Relaxed structures: P-3m1 CaI2(0001) on R-3m Sr2NI(10-14)

4 cells of CaI2(0001) on 2 of Sr2NI(10-14), with [1-100] along [1-210]; the film is strained by +3.3% and +0.5% in the plane and −2.0% along its normal. The learned potential PET-MAD placed the film on the substrate, for up to three pairs of terminations. DFT then relaxed up to 6 Å on each side of the interface, with the rest of the substrate held and the rest of the film rigid, and the same atoms of each slab alone.

The interface (12 Ca, 38 I, 14 N and 28 Sr atoms), relaxed in r2SCAN+rVV10:
92
Lattice="8.0054 0 0 0 8.9908 0 0 0 53.76" pbc="T T F"
I 4 2.681 7.437
I 8.002 2.681 7.437
Sr 2.003 5.628 7.61
Sr 6.006 5.628 7.61
N 4 7.154 8.075
N 8.003 7.154 8.075
Sr 1.998 8.935 8.138
Sr 6.001 8.935 8.138
Sr 3.999 7.328 10.543
Sr 8.002 7.328 10.543
I 2.001 4.502 10.729
I 6.004 4.502 10.729
N 1.999 0.099 10.775
N 6.002 0.099 10.775
Sr 0.001 1.787 11.026
Sr 4.004 1.787 11.026
Sr 2.001 0.141 13.411
Sr 6.004 0.141 13.411
N 0 1.863 13.726
N 4.003 1.863 13.726
I 0 6.358 13.726
I 4.003 6.358 13.726
Sr 2.001 3.584 14.042
Sr 6.004 3.584 14.042
Sr 0 1.923 16.384
Sr 4.003 1.923 16.384
N 2.001 3.645 16.7
N 6.004 3.645 16.7
I 2.001 8.14 16.7
I 6.004 8.14 16.7
Sr 0 5.366 17.015
Sr 4.003 5.366 17.015
Sr 2.001 3.705 19.357
Sr 6.004 3.705 19.357
I 0 0.931 19.673
I 4.003 0.931 19.673
N 0 5.427 19.673
N 4.003 5.427 19.673
Sr 2.001 7.148 19.988
Sr 6.004 7.148 19.988
Sr 4.005 5.5 22.357
Sr 8.004 5.5 22.356
N 2.001 7.185 22.624
N 6.005 7.188 22.62
I 2.001 2.777 22.705
I 6.005 2.776 22.683
Sr 0.002 8.947 22.856
Sr 4.002 8.947 22.855
Sr 2.003 7.33 25.239
N 0.002 0.107 25.319
N 4.003 0.107 25.316
Sr 6.005 7.34 25.256
Sr 2.004 1.619 25.829
Sr 6.005 1.639 25.787
I 4.017 4.603 25.912
I 7.995 4.598 25.933
I 2.03 0.172 29.236
I 6.002 6.907 29.206
I 5.965 2.401 29.266
I 2.03 4.622 29.359
Ca 7.359 0.138 30.945
Ca 7.369 4.674 30.964
Ca 3.386 6.892 30.987
Ca 3.338 2.396 31.076
I 4.735 0.134 32.728
I 0.651 2.385 32.722
I 4.751 4.66 32.732
I 0.716 6.92 32.697
I 2.109 0.148 36.095
I 6.111 2.396 36.095
I 2.109 4.644 36.095
I 6.111 6.891 36.095
Ca 7.459 0.148 37.835
Ca 3.456 2.396 37.835
Ca 7.459 4.644 37.835
Ca 3.456 6.891 37.835
I 4.802 0.148 39.573
I 0.799 2.396 39.573
I 4.802 4.644 39.573
I 0.799 6.891 39.573
I 2.216 0.151 42.937
I 6.219 2.399 42.937
I 2.216 4.646 42.937
I 6.219 6.894 42.937
Ca 7.572 0.151 44.673
Ca 3.57 2.398 44.673
Ca 7.572 4.646 44.673
Ca 3.57 6.894 44.673
I 4.92 0.152 46.4
I 0.918 2.399 46.4
I 4.92 4.647 46.4
I 0.918 6.895 46.4

The strained slab of P-3m1 CaI2(0001) alone (12 Ca and 24 I atoms), relaxed in r2SCAN+rVV10:
36
Lattice="8.0054 0 0 0 8.9908 0 0 0 30.24" pbc="T T F"
I 1.976 0.161 6.56
I 5.977 2.411 6.557
I 1.972 4.66 6.558
I 5.978 6.906 6.561
Ca 7.329 0.165 8.292
Ca 3.326 2.409 8.285
Ca 7.327 4.656 8.29
Ca 3.326 6.903 8.294
I 4.675 0.162 10.025
I 0.671 2.405 10.022
I 4.675 4.655 10.026
I 0.673 6.903 10.023
I 2.108 0.15 13.379
I 6.111 2.398 13.379
I 2.108 4.646 13.379
I 6.111 6.893 13.379
Ca 7.458 0.15 15.119
Ca 3.455 2.398 15.119
Ca 7.458 4.645 15.119
Ca 3.455 6.893 15.119
I 4.801 0.15 16.857
I 0.799 2.398 16.857
I 4.801 4.646 16.857
I 0.799 6.893 16.857
I 2.215 0.153 20.221
I 6.218 2.401 20.221
I 2.215 4.648 20.221
I 6.218 6.896 20.221
Ca 7.572 0.153 21.957
Ca 3.569 2.4 21.957
Ca 7.572 4.648 21.957
Ca 3.569 6.896 21.957
I 4.92 0.153 23.683
I 0.917 2.401 23.683
I 4.92 4.649 23.683
I 0.917 6.897 23.683
